Relaxed structures from a DFT study of these cases:
- cleavage on the (01-12) plane of Be (P63/mmc)
- the (01-12) surface of Be (P63/mmc); cut between atomic planes 0.44 Å apart

They can include metastable forms, forms that only their symmetry keeps from distorting, and reference structures, such as a clean host or a free molecule. Many lattices were held, and may come from another functional. Learned potentials proposed many of the starting structures, and made any amorphous part.

A slab (24 Be atoms), relaxed in r2SCAN with the first 6 atoms held:
24
Lattice="2.2631 0 0 0 5.3017 0 0 0 27.5" pbc="T T F"
Be 0 4.442 11.969
Be 1.132 0.826 12.848
Be 1.132 2.993 13.288
Be 0 4.678 14.168
Be 0 1.544 14.608
Be 1.132 3.229 15.488
Be 0 2.729 6.342
Be 0 4.901 6.684
Be 1.132 1.29 7.52
Be 1.132 3.49 7.993
Be 0 5.17 8.865
Be 0 2.045 9.31
Be 1.132 3.72 10.215
Be 1.132 0.589 10.636
Be 0 2.27 11.526
Be 1.132 0.1 15.931
Be 0 1.781 16.82
Be 0 3.952 17.242
Be 1.132 0.325 18.146
Be 1.132 2.502 18.591
Be 0 4.182 19.463
Be 0 1.08 19.936
Be 1.132 2.77 20.773
Be 1.132 4.942 21.114

A slab (24 Be atoms), relaxed in r2SCAN with the first 6 atoms held:
24
Lattice="2.2631 0 0 0 5.3017 0 0 0 28.8" pbc="T T F"
Be 1.132 0.826 12.848
Be 1.132 2.993 13.288
Be 0 4.678 14.168
Be 0 1.544 14.608
Be 1.132 3.229 15.488
Be 1.132 0.095 15.928
Be 0 2.263 6.773
Be 1.132 0.648 7.423
Be 1.132 3.586 7.969
Be 0 5.095 9.006
Be 0 1.987 9.177
Be 1.132 3.646 10.22
Be 1.132 0.619 10.647
Be 0 2.273 11.535
Be 0 4.436 11.952
Be 0 1.787 16.823
Be 0 3.95 17.241
Be 1.132 0.302 18.129
Be 1.132 2.577 18.556
Be 0 4.236 19.598
Be 0 1.128 19.77
Be 1.132 2.637 20.807
Be 1.132 0.273 21.353
Be 0 3.96 22.003

A slab (24 Be atoms), relaxed in r2SCAN with the first 6 atoms held:
24
Lattice="2.2631 0 0 0 5.3017 0 0 0 27.9" pbc="T T F"
Be 1.131 0.826 12.408
Be 1.131 2.993 12.848
Be 2.263 4.678 13.728
Be 2.263 1.544 14.168
Be 1.131 3.229 15.048
Be 1.131 0.095 15.488
Be 2.263 4.883 6.319
Be 1.131 1.224 7.065
Be 1.131 3.468 7.515
Be 2.263 5.106 8.496
Be 2.263 2.025 8.802
Be 1.131 3.696 9.782
Be 1.131 0.593 10.196
Be 2.263 2.273 11.085
Be 2.263 4.438 11.528
Be 2.263 1.785 16.368
Be 2.263 3.95 16.811
Be 1.131 0.328 17.7
Be 1.131 2.527 18.114
Be 2.263 4.198 19.094
Be 2.263 1.117 19.4
Be 1.131 2.755 20.381
Be 1.131 4.999 20.831
Be 2.263 1.339 21.577

A slab (48 Be atoms), relaxed in r2SCAN with the first 12 atoms held:
48
Lattice="2.2631 0 0 0 10.6035 0 0 0 27.9" pbc="T T F"
Be 1.132 0.826 12.408
Be 1.132 6.127 12.408
Be 1.132 2.993 12.848
Be 1.132 8.295 12.848
Be 0 4.678 13.728
Be 0 9.98 13.728
Be 0 1.544 14.168
Be 0 6.846 14.168
Be 1.132 3.229 15.048
Be 1.132 8.531 15.048
Be 1.132 0.095 15.488
Be 1.132 5.397 15.488
Be 0 4.885 6.319
Be 0 10.186 6.319
Be 1.132 1.225 7.065
Be 1.132 6.527 7.065
Be 1.132 3.467 7.515
Be 1.132 8.769 7.515
Be 0 5.106 8.495
Be 0 10.407 8.495
Be 0 2.024 8.803
Be 0 7.326 8.803
Be 1.132 3.695 9.782
Be 1.132 8.997 9.782
Be 1.132 0.592 10.195
Be 1.132 5.894 10.195
Be 0 2.273 11.086
Be 0 7.575 11.086
Be 0 4.438 11.527
Be 0 9.74 11.527
Be 0 1.785 16.369
Be 0 7.087 16.369
Be 0 3.95 16.811
Be 0 9.252 16.811
Be 1.132 0.329 17.701
Be 1.132 5.631 17.701
Be 1.132 2.528 18.114
Be 1.132 7.829 18.114
Be 0 4.199 19.093
Be 0 9.5 19.093
Be 0 1.117 19.401
Be 0 6.419 19.401
Be 1.132 2.756 20.381
Be 1.132 8.057 20.381
Be 1.132 4.998 20.831
Be 1.132 10.299 20.831
Be 0 1.338 21.577
Be 0 6.64 21.577

A slab (48 Be atoms), relaxed in r2SCAN with the first 12 atoms held:
48
Lattice="2.2631 0 0 0 10.6035 0 0 0 27.9" pbc="T T F"
Be 1.132 0.825 12.408
Be 1.132 6.127 12.408
Be 1.132 2.993 12.848
Be 1.132 8.295 12.848
Be 0 4.678 13.728
Be 0 9.98 13.728
Be 0 1.544 14.167
Be 0 6.846 14.167
Be 1.132 3.229 15.047
Be 1.132 8.531 15.047
Be 1.132 0.095 15.487
Be 1.132 5.397 15.487
Be 0 2.581 6.074
Be 0 4.834 6.312
Be 1.132 1.058 7.03
Be 1.132 6.559 7.047
Be 1.132 3.508 7.62
Be 1.132 8.777 7.556
Be 0 10.405 8.437
Be 0 5.154 8.483
Be 0 2.001 8.788
Be 0 7.336 8.822
Be 1.132 3.685 9.791
Be 1.132 9.007 9.769
Be 1.132 0.59 10.184
Be 1.132 5.906 10.201
Be 0 2.264 11.091
Be 0 7.578 11.089
Be 0 4.433 11.522
Be 0 9.746 11.52
Be 0 1.778 16.375
Be 0 7.091 16.373
Be 0 3.947 16.806
Be 0 9.26 16.804
Be 1.132 0.33 17.711
Be 1.132 5.618 17.694
Be 1.132 2.518 18.126
Be 1.132 7.839 18.104
Be 0 4.188 19.073
Be 0 9.523 19.107
Be 0 6.37 19.412
Be 0 1.119 19.458
Be 1.132 2.747 20.339
Be 1.132 8.016 20.275
Be 1.132 4.965 20.848
Be 1.132 10.466 20.865
Be 0 6.69 21.583
Be 0 8.943 21.821

A slab (48 Be atoms), relaxed in r2SCAN with the first 12 atoms held:
48
Lattice="2.2631 0 0 0 10.6035 0 0 0 28.8" pbc="T T F"
Be 1.132 0.825 12.848
Be 1.132 6.127 12.848
Be 1.132 2.993 13.288
Be 1.132 8.295 13.288
Be 0 4.678 14.167
Be 0 9.98 14.167
Be 0 1.544 14.607
Be 0 6.846 14.607
Be 1.132 3.229 15.487
Be 1.132 8.531 15.487
Be 1.132 0.095 15.927
Be 1.132 5.397 15.927
Be 0 2.573 6.528
Be 0 4.834 6.755
Be 1.132 1.044 7.469
Be 1.132 6.556 7.489
Be 1.132 8.777 7.999
Be 1.132 3.512 8.061
Be 0 5.153 8.927
Be 0 10.402 8.88
Be 0 1.999 9.225
Be 0 7.336 9.261
Be 1.132 3.685 10.232
Be 1.132 9.005 10.212
Be 1.132 0.589 10.625
Be 1.132 5.909 10.641
Be 0 2.265 11.529
Be 0 7.577 11.53
Be 0 4.432 11.962
Be 0 9.747 11.96
Be 0 1.791 16.812
Be 0 7.079 16.814
Be 0 3.958 17.246
Be 0 9.249 17.244
Be 1.132 0.314 18.134
Be 1.132 5.634 18.15
Be 1.132 2.537 18.543
Be 1.132 7.821 18.563
Be 0 4.223 19.55
Be 0 9.49 19.513
Be 0 1.069 19.848
Be 0 6.424 19.895
Be 1.132 2.711 20.714
Be 1.132 8.049 20.776
Be 1.132 5.179 21.306
Be 1.132 10.27 21.285
Be 0 1.388 22.019
Be 0 3.65 22.247
